Relaxed crystal structures

Ba2AgIn3 (Cm), relaxed in r2SCAN:
{"group": "Cm", "cell": {"a": 12, "b": 5.118, "c": 8.471, "beta": 132.93}, "sites": [["Ba", "2a", 0, 0, 0], ["Ba", "2a", 0.0942, 0, 0.6003], ["Ag", "2a", 0.3826, 0, 0.5792], ["In", "2a", 0.3874, 0, 0.2008], ["In", "2a", 0.7058, 0, 0.0212], ["In", "2a", 0.7192, 0, 0.4045]]}

Zr5AgIn2 (Cmmm), relaxed in r2SCAN:
{"group": "Cmmm", "cell": {"a": 9.029, "b": 8.529, "c": 4.526}, "sites": [["Ag", "2a", 0, 0, 0], ["Zr", "2b", 0.5, 0, 0], ["Zr", "4e", 0.25, 0.25, 0], ["In", "4h", 0.2505, 0, 0.5], ["Zr", "4j", 0, 0.2508, 0.5]]}

Zr5AgIn2 (I4/mcm), relaxed in r2SCAN:
{"group": "I4/mcm", "cell": {"a": 11.448, "c": 5.418}, "sites": [["Ag", "4a", 0, 0, 0.25], ["Zr", "4b", 0, 0.5, 0.25], ["In", "8h", 0.1651, 0.6651, 0], ["Zr", "16k", 0.0762, 0.2201, 0]]}

Th5AgIn2 (I4/mcm), relaxed in r2SCAN:
{"group": "I4/mcm", "cell": {"a": 12.488, "c": 6.077}, "sites": [["Ag", "4a", 0, 0, 0.25], ["Th", "4b", 0, 0.5, 0.25], ["In", "8h", 0.1659, 0.6659, 0], ["Th", "16k", 0.0749, 0.2187, 0]]}

Th4ZrAgIn2 (I4/mcm), relaxed in r2SCAN:
{"group": "I4/mcm", "cell": {"a": 12.356, "c": 5.787}, "sites": [["Ag", "4a", 0, 0, 0.25], ["Zr", "4b", 0, 0.5, 0.25], ["In", "8h", 0.1547, 0.6547, 0], ["Th", "16k", 0.0821, 0.2236, 0]]}

Zr4TiAgIn2 (I4/mcm), relaxed in r2SCAN:
{"group": "I4/mcm", "cell": {"a": 11.259, "c": 5.437}, "sites": [["Ag", "4a", 0, 0, 0.25], ["Ti", "4b", 0, 0.5, 0.25], ["In", "8h", 0.1585, 0.6585, 0], ["Zr", "16k", 0.0795, 0.2217, 0]]}

Sc5AgIn2 (Cmmm), relaxed in r2SCAN:
{"group": "Cmmm", "cell": {"a": 9.618, "b": 8.006, "c": 4.679}, "sites": [["Ag", "2a", 0, 0, 0], ["Sc", "2b", 0.5, 0, 0], ["Sc", "4e", 0.25, 0.25, 0], ["In", "4h", 0.2801, 0, 0.5], ["Sc", "4j", 0, 0.22, 0.5]]}

Zr4NbAgIn2 (I4/mcm), relaxed in r2SCAN:
{"group": "I4/mcm", "cell": {"a": 11.337, "c": 5.343}, "sites": [["Ag", "4a", 0, 0, 0.25], ["Nb", "4b", 0, 0.5, 0.25], ["In", "8h", 0.1628, 0.6628, 0], ["Zr", "16k", 0.0763, 0.2243, 0]]}

Zr30Ag5In12Ga (I422), relaxed in r2SCAN:
{"group": "I422", "cell": {"a": 11.432, "c": 16.238}, "sites": [["Ga", "2a", 0, 0, 0], ["Ag", "4e", 0, 0, 0.1662], ["Ag", "4e", 0, 0, 0.3333], ["Ag", "2b", 0, 0, 0.5], ["Zr", "4c", 0, 0.5, 0], ["Zr", "8f", 0, 0.5, 0.1665], ["In", "8j", 0.1651, 0.6651, 0.25], ["In", "16k", 0.1649, 0.6657, 0.9168], ["Zr", "16k", 0.0755, 0.2173, 0.9174], ["Zr", "16k", 0.0763, 0.2201, 0.2501], ["Zr", "16k", 0.0761, 0.2203, 0.5831]]}

Zr30Ag5In12Ga (I422), relaxed in PBEsol:
{"group": "I422", "cell": {"a": 11.297, "c": 16.004}, "sites": [["Ga", "2a", 0, 0, 0], ["Ag", "4e", 0, 0, 0.1673], ["Ag", "4e", 0, 0, 0.3339], ["Ag", "2b", 0, 0, 0.5], ["Zr", "4c", 0, 0.5, 0], ["Zr", "8f", 0, 0.5, 0.1666], ["In", "8j", 0.1652, 0.6652, 0.25], ["In", "16k", 0.1645, 0.6659, 0.9169], ["Zr", "16k", 0.0758, 0.2154, 0.9172], ["Zr", "16k", 0.0764, 0.2191, 0.2511], ["Zr", "16k", 0.0765, 0.2191, 0.5829]]}
